Relaxed surfaces of Ti3ZnAu2Ga6 (P4/mmm)

Miller indices refer to the conventional cell with roughly a = 4.0 Å, c = 11.6 Å. A slab's termination, or an adsorbate's site, needn't be the most stable one. Unless it was free, the lattice is the bulk crystal's, which may come from another functional.

A (113) slab (8 Au, 24 Ga, 12 Ti and 4 Zn atoms), relaxed in RPBE:
48
Lattice="5.8101 0 0 2.905 14.6341 0 0 0 21.7621" pbc="T T F"
Au 5.812 1.298 7.201
Ga 1.402 3.783 7.168
Ga 4.411 3.782 7.167
Au 2.906 6.28 7.249
Ga 4.346 8.724 7.191
Ga 7.272 8.726 7.19
Zn 5.81 11.119 7.193
Ga 4.402 13.541 7.17
Ga 7.22 13.541 7.171
Ti 5.81 6.307 7.53
Ti 2.907 1.406 7.639
Ti 2.905 11.153 7.617
Ti 2.907 4.639 9.547
Ti 2.905 14.412 9.603
Au 5.812 4.586 9.714
Ga 1.456 7.077 9.692
Ga 4.357 7.077 9.693
Zn 2.905 9.417 9.68
Ga 4.388 11.892 9.745
Ga 7.231 11.891 9.744
Au 5.811 14.232 9.694
Ga 1.43 2.21 9.763
Ga 4.382 2.21 9.763
Ti 5.81 9.464 9.807
Ga 1.429 0.314 11.999
Ga 4.38 0.314 11.999
Ga 1.484 5.267 12.018
Ga 4.328 5.266 12.017
Ti 2.905 7.694 11.955
Au 2.903 12.571 12.048
Au 2.904 2.926 12.068
Zn 5.81 7.741 12.082
Ga 4.358 10.081 12.069
Ga 7.259 10.081 12.07
Ti 5.81 2.746 12.159
Ti 5.808 12.519 12.215
Ti 2.903 1.118 14.123
Ti 5.81 6.004 14.145
Ti 2.905 10.851 14.232
Au 5.809 10.878 14.513
Au 5.808 1.226 14.561
Ga 1.495 3.617 14.591
Ga 4.313 3.617 14.592
Zn 2.905 6.039 14.569
Ga 4.369 8.433 14.571
Ga 7.253 8.432 14.572
Ga 4.304 13.376 14.595
Ga 7.313 13.374 14.594

A (113) slab with H added as an adsorbate (16 Au, 48 Ga, 1 H, 24 Ti and 8 Zn atoms), relaxed in RPBE with the first 48 atoms held:
97
Lattice="11.6201 0 0 2.905 14.6341 0 0 0 21.7621" pbc="T T F"
Ga 1.402 3.783 5.918
Ga 4.411 3.782 5.917
Ga 7.212 3.783 5.918
Ga 10.222 3.782 5.917
Ga 4.346 8.724 5.941
Ga 7.272 8.726 5.94
Ga 10.156 8.724 5.941
Ga 13.082 8.726 5.94
Zn 5.81 11.119 5.943
Zn 11.621 11.119 5.943
Ga 4.402 13.541 5.92
Ga 7.22 13.541 5.921
Ga 10.212 13.541 5.92
Ga 13.03 13.541 5.921
Au 5.812 1.298 5.951
Au 11.622 1.298 5.951
Au 2.906 6.28 5.999
Au 8.716 6.28 5.999
Ti 5.81 6.307 6.28
Ti 11.62 6.307 6.28
Ti 2.907 1.406 6.389
Ti 8.717 1.406 6.389
Ti 2.905 11.153 6.367
Ti 8.715 11.153 6.367
Ti 2.907 4.639 8.297
Ti 8.717 4.639 8.297
Ga 1.456 7.077 8.442
Ga 4.357 7.077 8.443
Ga 7.266 7.077 8.442
Ga 10.167 7.077 8.443
Zn 2.905 9.417 8.43
Zn 8.715 9.417 8.43
Au 5.811 14.232 8.444
Au 11.621 14.232 8.444
Ti 2.905 14.412 8.353
Ti 8.715 14.412 8.353
Ga 1.43 2.21 8.513
Ga 4.382 2.21 8.513
Ga 7.24 2.21 8.513
Ga 10.192 2.21 8.513
Au 5.812 4.586 8.464
Au 11.622 4.586 8.464
Ga 4.388 11.892 8.495
Ga 7.231 11.891 8.494
Ga 10.198 11.892 8.495
Ga 13.041 11.891 8.494
Ti 5.81 9.464 8.557
Ti 11.62 9.464 8.557
Ga 4.374 0.322 10.748
Ga 7.236 0.32 10.745
Ga 10.193 0.318 10.745
Ga 10.149 5.274 10.743
Ti 2.9 7.696 10.707
Ti 8.704 7.711 10.72
Ga 1.424 0.326 10.754
Au 2.903 2.942 10.819
Au 8.719 2.931 10.813
Ga 1.49 5.274 10.77
Ga 4.359 5.277 10.784
Ga 7.308 5.269 10.798
Zn 11.615 7.742 10.833
Ga 4.361 10.081 10.834
Ga 7.264 10.121 10.778
Ga 10.173 10.088 10.823
Ga 13.065 10.082 10.819
Au 2.902 12.575 10.803
Au 8.717 12.59 10.791
Ti 5.807 2.744 10.889
Ti 11.614 2.763 10.919
Zn 5.809 7.745 10.853
Ti 5.801 12.533 10.965
Ti 11.616 12.529 10.973
Ti 2.908 1.119 12.877
Ti 8.716 1.09 12.866
Ti 11.613 5.995 12.895
Ti 5.859 6.021 12.959
Ti 2.88 10.85 12.985
Ti 8.696 10.838 12.968
Au 5.797 1.209 13.311
Au 11.622 1.221 13.328
Ga 7.305 3.542 13.326
Ga 1.509 3.614 13.339
Ga 4.326 3.619 13.332
Ga 10.117 3.569 13.346
Zn 2.913 6.04 13.325
Zn 8.816 5.968 13.316
Ga 10.167 8.422 13.315
Ga 13.04 8.43 13.325
Ga 7.179 8.571 13.259
Au 5.755 10.943 13.294
Au 11.602 10.867 13.279
Ga 7.31 13.369 13.344
Ga 10.097 13.36 13.341
Ga 13.123 13.358 13.343
Ga 4.324 8.44 13.356
Ga 4.288 13.387 13.357
H 7.273 6.728 14.054

A (113) slab with H added as an adsorbate (16 Au, 48 Ga, 1 H, 24 Ti and 8 Zn atoms), relaxed in RPBE with the first 48 atoms held:
97
Lattice="11.6201 0 0 2.905 14.6341 0 0 0 21.7621" pbc="T T F"
Ga 1.402 3.783 5.918
Ga 4.411 3.782 5.917
Ga 7.212 3.783 5.918
Ga 10.222 3.782 5.917
Ga 4.346 8.724 5.941
Ga 7.272 8.726 5.94
Ga 10.156 8.724 5.941
Ga 13.082 8.726 5.94
Zn 5.81 11.119 5.943
Zn 11.621 11.119 5.943
Ga 4.402 13.541 5.92
Ga 7.22 13.541 5.921
Ga 10.212 13.541 5.92
Ga 13.03 13.541 5.921
Au 5.812 1.298 5.951
Au 11.622 1.298 5.951
Au 2.906 6.28 5.999
Au 8.716 6.28 5.999
Ti 5.81 6.307 6.28
Ti 11.62 6.307 6.28
Ti 2.907 1.406 6.389
Ti 8.717 1.406 6.389
Ti 2.905 11.153 6.367
Ti 8.715 11.153 6.367
Ti 2.907 4.639 8.297
Ti 8.717 4.639 8.297
Ga 1.456 7.077 8.442
Ga 4.357 7.077 8.443
Ga 7.266 7.077 8.442
Ga 10.167 7.077 8.443
Zn 2.905 9.417 8.43
Zn 8.715 9.417 8.43
Au 5.811 14.232 8.444
Au 11.621 14.232 8.444
Ti 2.905 14.412 8.353
Ti 8.715 14.412 8.353
Ga 1.43 2.21 8.513
Ga 4.382 2.21 8.513
Ga 7.24 2.21 8.513
Ga 10.192 2.21 8.513
Au 5.812 4.586 8.464
Au 11.622 4.586 8.464
Ga 4.388 11.892 8.495
Ga 7.231 11.891 8.494
Ga 10.198 11.892 8.495
Ga 13.041 11.891 8.494
Ti 5.81 9.464 8.557
Ti 11.62 9.464 8.557
Ti 2.901 7.698 10.708
Ti 8.711 7.695 10.706
Ga 1.439 0.337 10.751
Ga 4.404 0.329 10.763
Ga 7.239 0.316 10.755
Ga 10.191 0.317 10.753
Au 2.899 2.926 10.813
Au 8.704 2.932 10.824
Ga 1.483 5.268 10.766
Ga 4.325 5.268 10.763
Ga 7.29 5.273 10.762
Ga 10.132 5.268 10.768
Zn 5.805 7.75 10.833
Zn 11.618 7.738 10.835
Ga 4.35 10.093 10.817
Ga 7.25 10.088 10.828
Ga 10.162 10.08 10.82
Ga 13.059 10.08 10.817
Au 2.911 12.58 10.795
Au 8.706 12.565 10.791
Ti 5.81 2.757 10.885
Ti 11.612 2.756 10.908
Ti 11.613 12.52 10.948
Ti 5.806 12.553 10.987
Ti 2.934 1.041 12.906
Ti 8.713 1.112 12.882
Ti 5.81 6.014 12.891
Ti 11.617 5.991 12.896
Ti 2.875 10.831 12.978
Ti 8.718 10.842 12.993
Au 11.608 10.884 13.244
Au 11.626 1.225 13.31
Ga 1.512 3.583 13.325
Ga 4.314 3.628 13.303
Ga 10.128 3.607 13.338
Zn 2.9 6.029 13.319
Zn 8.727 6.058 13.32
Ga 4.35 8.407 13.321
Ga 7.249 8.434 13.319
Ga 10.183 8.424 13.325
Ga 13.051 8.417 13.323
Au 5.743 10.81 13.284
Ga 4.233 13.356 13.327
Ga 13.092 13.361 13.341
Au 5.92 1.352 13.376
Ga 7.336 3.674 13.358
Ga 7.259 13.148 13.365
Ga 10.097 13.379 13.351
H 4.349 0.307 14.021
